Relaxed structures: GaAs0.5625Sb0.4375/AlAs0.5625Sb0.4375 on InP(001)

Each layer is strained to the substrate's lattice, and an alloy is one quasirandom cell.

A superlattice of the two layers (Al24As30Ga24Sb18), relaxed in r2SCAN:
96
Lattice="8.3226 0 0 0 8.3226 0 0 0 35.0714" pbc="T T T"
Ga 0.069 0.031 0.63
Ga 4.075 0.085 0.717
Ga 0.021 4.123 0.749
Ga 4.149 4.092 0.836
As 2.045 0.031 2.12
Sb 6.263 0.018 2.174
As 2.055 4.131 2.173
As 6.274 4.121 2.191
Ga 2.014 6.247 3.482
Ga 2.052 2.077 3.575
Ga 6.339 6.142 3.616
Ga 6.264 2.155 3.704
As 0.048 2.092 5.04
As 4.109 2.095 5.01
As 0.064 6.227 5.003
Sb 4.126 6.23 5.049
Ga 0.106 4.162 6.417
Ga 0.086 8.32 6.401
Ga 4.063 0.119 6.495
Ga 4.047 4.045 6.516
As 2.045 0.032 7.927
Sb 6.267 0.038 7.945
As 2.044 4.127 7.933
Sb 6.269 4.125 7.949
Ga 2.075 6.228 9.274
Ga 1.987 2.094 9.381
Ga 6.236 6.248 9.467
Ga 6.365 2.077 9.58
As 0.071 2.096 10.959
Sb 4.121 2.089 10.963
Sb 0.052 6.235 10.951
Sb 4.101 6.229 10.958
Ga 0.119 0.11 12.411
Ga 0.027 4.061 12.471
Ga 4.03 8.321 12.521
Ga 4.148 4.157 12.575
Sb 6.271 0.019 13.903
As 2.052 4.133 13.914
As 6.28 4.121 13.913
As 2.038 0.031 13.967
Ga 6.369 6.142 15.341
Ga 1.973 6.209 15.28
Ga 2.081 2.12 15.37
Ga 6.237 2.157 15.435
As 0.022 2.119 16.78
As 4.137 2.129 16.811
As 0.031 6.2 16.813
Sb 4.15 6.209 16.766
Al 0.08 0.025 18.109
Al 4.064 0.099 18.21
Al 0.018 4.13 18.232
Al 4.152 4.078 18.333
As 2.039 0.034 19.621
Sb 6.268 0.023 19.667
As 2.05 4.131 19.66
As 6.279 4.121 19.679
Al 2.003 6.246 20.973
Al 2.049 2.082 21.069
Al 6.347 6.136 21.118
Al 6.264 2.168 21.212
As 0.051 2.094 22.541
As 4.102 2.097 22.504
As 0.068 6.229 22.514
Sb 4.12 6.234 22.555
Al 0.097 0.002 23.905
Al 0.113 4.161 23.921
Al 4.051 0.132 24.01
Al 4.034 4.037 24.029
As 2.038 0.039 25.456
Sb 6.271 0.045 25.459
As 2.036 4.124 25.46
Sb 6.27 4.122 25.463
Al 2.069 6.23 26.795
Al 1.977 2.096 26.912
Al 6.235 6.249 27.006
Al 6.376 2.079 27.126
As 0.081 2.101 28.515
Sb 4.113 2.094 28.508
Sb 0.059 6.232 28.511
Sb 4.087 6.225 28.51
Al 0.129 0.119 29.979
Al 0.029 4.052 30.044
Al 4.016 0 30.093
Al 4.142 4.155 30.154
Sb 6.271 0.025 31.482
As 2.047 4.127 31.499
As 6.281 4.117 31.478
As 2.033 0.036 31.557
Al 6.382 6.13 32.92
Al 1.958 6.211 32.855
Al 2.082 2.117 32.96
Al 6.233 2.173 33.025
As 0.019 2.119 34.347
Sb 4.148 6.208 34.343
As 4.137 2.128 34.389
As 0.03 6.199 34.393
